Relaxed structures from a DFT study of O2 adsorbed on Si0.5Ge0.5(100)-(2×1), with one H on each dimer atom

They can include metastable forms and reference structures, such as a clean host or a free molecule. Learned potentials proposed many of the starting structures, and made any amorphous part.

A slab (Ge28H24O2Si28), relaxed in r2SCAN+rVV10 with the first 32 atoms held:
82
Lattice="11.0667 0 0 0 11.0667 0 0 0 28" pbc="T T F"
H 3.598 0.842 5.015
H 9.121 0.841 5.006
H 4.704 1.916 5.021
H 10.257 1.954 5.036
H 0.807 3.582 5.037
H 6.372 3.599 5.017
H 1.93 4.685 5.029
H 7.483 4.721 5.046
H 9.133 6.326 5.044
H 3.584 6.371 5
H 4.724 7.489 5.036
H 10.237 7.505 5.044
H 0.831 9.102 5.049
H 6.342 9.119 5.042
H 1.928 10.234 5.017
H 7.467 10.225 5.018
Ge 2.767 0 5.959
Ge 8.3 0 5.959
Si 0 2.767 5.959
Ge 5.533 2.767 5.959
Ge 2.767 5.533 5.959
Si 8.3 5.533 5.959
Si 0 8.3 5.959
Si 5.533 8.3 5.959
Si 1.383 1.383 7.343
Ge 6.917 1.383 7.343
Si 4.15 4.15 7.343
Ge 9.683 4.15 7.343
Si 1.383 6.917 7.343
Si 6.917 6.917 7.343
Ge 4.15 9.683 7.343
Ge 9.683 9.683 7.343
Si 5.537 0.004 8.712
Si 2.734 2.804 8.679
Si 0.044 5.517 8.696
Ge 5.529 5.538 8.725
Ge 2.76 8.27 8.742
Si 8.25 8.294 8.686
Ge 0.004 0.048 8.765
Ge 8.336 2.733 8.785
Ge 4.15 1.413 10.043
Ge 9.645 6.879 9.991
Si 1.375 4.138 10.11
Si 6.934 4.157 10.051
Si 1.406 9.686 10.064
Ge 6.879 9.674 10.13
Si 9.72 1.399 10.234
Ge 4.157 6.916 10.237
Si 2.727 0.036 11.344
Ge 11.027 8.321 11.342
Ge 5.567 2.835 11.444
Si 8.282 5.488 11.372
Si 0.066 2.777 11.552
Ge 2.705 5.486 11.619
Si 5.534 8.333 11.617
Ge 8.324 11.03 11.588
Si 1.463 1.314 12.822
Si 7.034 6.879 12.763
Ge 6.824 1.372 12.922
Ge 9.665 4.216 12.86
Ge 1.251 6.996 12.903
Si 9.764 9.617 12.881
Ge 4.207 4.122 13.014
Si 4.411 9.301 13.53
Si 0.462 10.639 14.034
Si 10.515 6.059 14.13
Ge 8.8 7.795 14.101
Si 5.04 0.429 14.213
Ge 3.278 2.148 14.161
Ge 8.173 2.889 14.234
Si 5.54 5.772 14.175
Ge 2.13 8.884 14.158
O 4.389 6.974 14.498
O 5.102 8.282 14.744
H 8.947 2.173 15.365
H 0.096 11.05 15.421
H 6.128 5.277 15.451
H 10.871 5.673 15.526
H 8.332 8.161 15.514
H 5.482 0.329 15.637
H 2.833 2.451 15.602
H 2.27 8.498 15.641

A slab (Ge28H24O2Si28), relaxed in r2SCAN+rVV10 with the first 32 atoms held:
82
Lattice="11.0667 0 0 0 11.0667 0 0 0 28" pbc="T T F"
H 3.598 0.842 5.015
H 9.121 0.841 5.006
H 4.704 1.916 5.021
H 10.257 1.954 5.036
H 0.807 3.582 5.037
H 6.372 3.599 5.017
H 1.93 4.685 5.029
H 7.483 4.721 5.046
H 9.133 6.326 5.044
H 3.584 6.371 5
H 4.724 7.489 5.036
H 10.237 7.505 5.044
H 0.831 9.102 5.049
H 6.342 9.119 5.042
H 1.928 10.234 5.017
H 7.467 10.225 5.018
Ge 2.767 0 5.959
Ge 8.3 0 5.959
Si 0 2.767 5.959
Ge 5.533 2.767 5.959
Ge 2.767 5.533 5.959
Si 8.3 5.533 5.959
Si 0 8.3 5.959
Si 5.533 8.3 5.959
Si 1.383 1.383 7.343
Ge 6.917 1.383 7.343
Si 4.15 4.15 7.343
Ge 9.683 4.15 7.343
Si 1.383 6.917 7.343
Si 6.917 6.917 7.343
Ge 4.15 9.683 7.343
Ge 9.683 9.683 7.343
Si 2.718 2.814 8.674
Si 0.055 5.509 8.706
Ge 5.539 5.528 8.71
Si 8.255 8.311 8.686
Si 5.543 11.045 8.721
Ge 0.011 0.017 8.758
Ge 8.345 2.746 8.784
Ge 2.747 8.283 8.75
Ge 4.104 1.398 9.996
Ge 9.668 6.909 9.976
Si 1.375 4.132 10.147
Si 6.951 4.179 10.056
Si 1.365 9.672 10.118
Si 9.748 1.39 10.193
Ge 4.16 6.907 10.195
Ge 6.902 9.667 10.175
Ge 5.564 2.777 11.344
Si 2.801 11.012 11.349
Si 8.27 5.601 11.355
Ge 11.023 8.261 11.446
Ge 8.36 0.017 11.59
Si 0.044 2.743 11.558
Ge 2.756 5.495 11.617
Si 5.509 8.292 11.615
Ge 9.572 4.203 12.75
Si 6.957 6.858 12.849
Si 4.072 9.748 12.837
Ge 6.849 1.425 12.899
Ge 4.265 4.066 12.923
Si 9.783 9.669 12.909
Ge 1.305 6.931 13
Si 1.131 1.759 13.495
Si 5.044 0.408 14.071
Ge 7.777 3.311 14.132
Si 6.077 5.067 14.108
Ge 2.243 8.902 14.143
Ge 3.399 2.173 14.184
Si 0.004 5.303 14.201
Ge 8.464 8.151 14.154
Si 0.469 10.623 14.169
O 1.14 4.078 14.5
O 0.422 2.768 14.708
H 7.808 8.744 15.415
H 5.719 5.469 15.5
H 10.484 5.77 15.488
H 5.421 11.059 15.453
H 8.245 2.978 15.555
H 2.664 8.605 15.592
H 0.043 10.738 15.598
H 3.229 2.558 15.663

A slab (Ge28H24O2Si28), relaxed in r2SCAN+rVV10 with the first 32 atoms held:
82
Lattice="11.0667 0 0 0 11.0667 0 0 0 28" pbc="T T F"
H 3.598 0.842 5.015
H 9.121 0.841 5.006
H 4.704 1.916 5.021
H 10.257 1.954 5.036
H 0.807 3.582 5.037
H 6.372 3.599 5.017
H 1.93 4.685 5.029
H 7.483 4.721 5.046
H 9.133 6.326 5.044
H 3.584 6.371 5
H 4.724 7.489 5.036
H 10.237 7.505 5.044
H 0.831 9.102 5.049
H 6.342 9.119 5.042
H 1.928 10.234 5.017
H 7.467 10.225 5.018
Ge 2.767 0 5.959
Ge 8.3 0 5.959
Si 0 2.767 5.959
Ge 5.533 2.767 5.959
Ge 2.767 5.533 5.959
Si 8.3 5.533 5.959
Si 0 8.3 5.959
Si 5.533 8.3 5.959
Si 1.383 1.383 7.343
Ge 6.917 1.383 7.343
Si 4.15 4.15 7.343
Ge 9.683 4.15 7.343
Si 1.383 6.917 7.343
Si 6.917 6.917 7.343
Ge 4.15 9.683 7.343
Ge 9.683 9.683 7.343
Si 5.527 0.02 8.714
Si 2.754 2.797 8.696
Si 0.043 5.516 8.694
Ge 5.516 5.546 8.722
Ge 2.742 8.287 8.746
Si 8.248 8.29 8.674
Ge 0.028 0.025 8.77
Ge 8.337 2.73 8.777
Si 6.938 4.16 10.037
Ge 9.663 6.902 9.992
Ge 4.101 1.356 10.094
Si 1.381 4.143 10.099
Ge 6.855 9.65 10.089
Si 1.458 9.74 10.11
Si 9.723 1.39 10.204
Ge 4.149 6.934 10.226
Ge 11.044 8.353 11.334
Ge 5.536 2.889 11.442
Si 8.252 5.52 11.357
Si 0.103 2.731 11.514
Si 2.908 10.923 11.539
Ge 8.322 10.989 11.516
Ge 2.684 5.517 11.613
Si 5.514 8.353 11.608
Si 1.489 1.265 12.783
Ge 9.747 4.225 12.782
Si 6.991 6.899 12.761
Ge 6.753 1.217 12.864
Ge 1.227 7.022 12.92
Si 9.744 9.622 12.868
Ge 4.169 4.165 13.03
Si 4.208 9.467 13.313
Ge 7.958 3.017 13.801
Si 0.399 10.674 14.047
Si 10.479 6.077 14.122
Ge 8.761 7.808 14.085
Si 4.938 0.449 14.232
Ge 3.224 2.197 14.165
Si 5.423 5.891 14.173
Ge 2.052 8.907 14.231
O 4.267 7.094 14.369
O 4.96 8.413 14.561
H 7.21 3.833 14.879
H 11.042 0.064 15.405
H 5.947 5.472 15.503
H 10.813 5.639 15.507
H 8.309 8.164 15.506
H 5.474 0.366 15.623
H 2.789 2.529 15.602
H 2.169 8.494 15.707

A slab (Ge28H24O2Si28), relaxed in r2SCAN+rVV10 with the first 32 atoms held:
82
Lattice="11.0667 0 0 0 11.0667 0 0 0 28" pbc="T T F"
H 3.598 0.842 5.015
H 9.121 0.841 5.006
H 4.704 1.916 5.021
H 10.257 1.954 5.036
H 0.807 3.582 5.037
H 6.372 3.599 5.017
H 1.93 4.685 5.029
H 7.483 4.721 5.046
H 9.133 6.326 5.044
H 3.584 6.371 5
H 4.724 7.489 5.036
H 10.237 7.505 5.044
H 0.831 9.102 5.049
H 6.342 9.119 5.042
H 1.928 10.234 5.017
H 7.467 10.225 5.018
Ge 2.767 0 5.959
Ge 8.3 0 5.959
Si 0 2.767 5.959
Ge 5.533 2.767 5.959
Ge 2.767 5.533 5.959
Si 8.3 5.533 5.959
Si 0 8.3 5.959
Si 5.533 8.3 5.959
Si 1.383 1.383 7.343
Ge 6.917 1.383 7.343
Si 4.15 4.15 7.343
Ge 9.683 4.15 7.343
Si 1.383 6.917 7.343
Si 6.917 6.917 7.343
Ge 4.15 9.683 7.343
Ge 9.683 9.683 7.343
Si 5.52 -0.001 8.726
Si 2.733 2.801 8.678
Si 0.067 5.502 8.7
Ge 5.541 5.53 8.71
Si 8.253 8.315 8.677
Ge 0.024 0 8.762
Ge 8.347 2.751 8.774
Ge 2.72 8.291 8.77
Ge 4.051 1.345 10.036
Ge 9.664 6.904 9.956
Si 1.382 4.119 10.136
Si 6.935 4.16 10.058
Ge 6.899 9.675 10.147
Si 9.77 1.413 10.155
Ge 4.154 6.905 10.184
Si 1.407 9.724 10.175
Ge 5.547 2.746 11.332
Si 8.301 5.572 11.339
Si 2.622 0.122 11.541
Ge 8.362 0.058 11.523
Si 0.069 2.724 11.547
Ge 11.046 8.199 11.452
Ge 2.781 5.466 11.61
Si 5.472 8.339 11.579
Ge 9.617 4.183 12.743
Si 6.894 6.858 12.769
Si 4.045 9.796 12.802
Ge 6.866 1.423 12.886
Ge 4.293 4.045 12.937
Si 9.848 9.814 12.858
Ge 1.347 6.887 13.021
Si 1.33 1.598 13.29
Ge 8.672 8.039 13.758
Si 5.102 0.379 14.087
Ge 7.816 3.303 14.113
Si 6.117 5.059 14.095
Ge 2.292 8.859 14.149
Si 0.118 5.183 14.198
Si 0.558 10.607 14.192
Ge 3.474 2.158 14.251
O 1.255 3.961 14.384
O 0.558 2.638 14.535
H 9.398 7.265 14.876
H 5.534 10.986 15.441
H 8.267 2.98 15.544
H 5.776 5.503 15.477
H 10.651 5.588 15.53
H 2.701 8.536 15.596
H 0.04 10.693 15.591
H 3.329 2.567 15.724

A slab (Ge28H24O2Si28, net moment 2 μB), relaxed in r2SCAN+rVV10 with the first 32 atoms held:
82
Lattice="11.0667 0 0 0 11.0667 0 0 0 28" pbc="T T F"
H 3.598 0.842 5.015
H 9.121 0.841 5.006
H 4.704 1.916 5.021
H 10.257 1.954 5.036
H 0.807 3.582 5.037
H 6.372 3.599 5.017
H 1.93 4.685 5.029
H 7.483 4.721 5.046
H 9.133 6.326 5.044
H 3.584 6.371 5
H 4.724 7.489 5.036
H 10.237 7.505 5.044
H 0.831 9.102 5.049
H 6.342 9.119 5.042
H 1.928 10.234 5.017
H 7.467 10.225 5.018
Ge 2.767 0 5.959
Ge 8.3 0 5.959
Si 0 2.767 5.959
Ge 5.533 2.767 5.959
Ge 2.767 5.533 5.959
Si 8.3 5.533 5.959
Si 0 8.3 5.959
Si 5.533 8.3 5.959
Si 1.383 1.383 7.343
Ge 6.917 1.383 7.343
Si 4.15 4.15 7.343
Ge 9.683 4.15 7.343
Si 1.383 6.917 7.343
Si 6.917 6.917 7.343
Ge 4.15 9.683 7.343
Ge 9.683 9.683 7.343
Si 2.724 2.807 8.675
Si 0.051 5.512 8.703
Ge 5.533 5.534 8.721
Ge 2.754 8.277 8.742
Si 8.258 8.303 8.688
Si 5.55 11.046 8.714
Ge 11.064 0.046 8.76
Ge 8.333 2.74 8.786
Ge 4.118 1.384 9.984
Ge 9.665 6.9 9.986
Si 1.369 4.129 10.137
Si 6.934 4.163 10.058
Si 1.396 9.701 10.055
Si 9.716 1.399 10.229
Ge 4.161 6.918 10.222
Ge 6.905 9.666 10.17
Ge 5.536 2.774 11.363
Si 8.28 5.543 11.355
Ge 11.053 8.325 11.361
Si 2.768 11.057 11.354
Si 0.038 2.765 11.58
Ge 2.729 5.492 11.621
Si 5.536 8.304 11.64
Ge 8.341 11.059 11.633
Si 1.46 1.288 12.821
Ge 9.633 4.239 12.85
Si 6.989 6.837 12.842
Si 4.08 9.774 12.836
Ge 6.829 1.437 12.93
Ge 4.229 4.073 12.95
Ge 1.283 6.988 12.931
Si 9.78 9.609 12.909
Si 4.997 0.453 14.108
Ge 3.262 2.172 14.145
Si 6.071 5.073 14.112
Si 10.516 6.055 14.134
Ge 8.794 7.786 14.117
Ge 2.262 8.881 14.123
Si 0.507 10.594 14.069
Ge 7.78 3.321 14.156
H 5.349 0.038 15.498
H 5.736 5.485 15.507
H 10.841 5.658 15.535
H 8.368 8.157 15.546
H 0.163 11.006 15.462
H 2.836 2.503 15.584
H 8.188 2.979 15.599
O 2.703 5.478 15.579
H 2.661 8.55 15.57
O 2.982 5.767 16.718
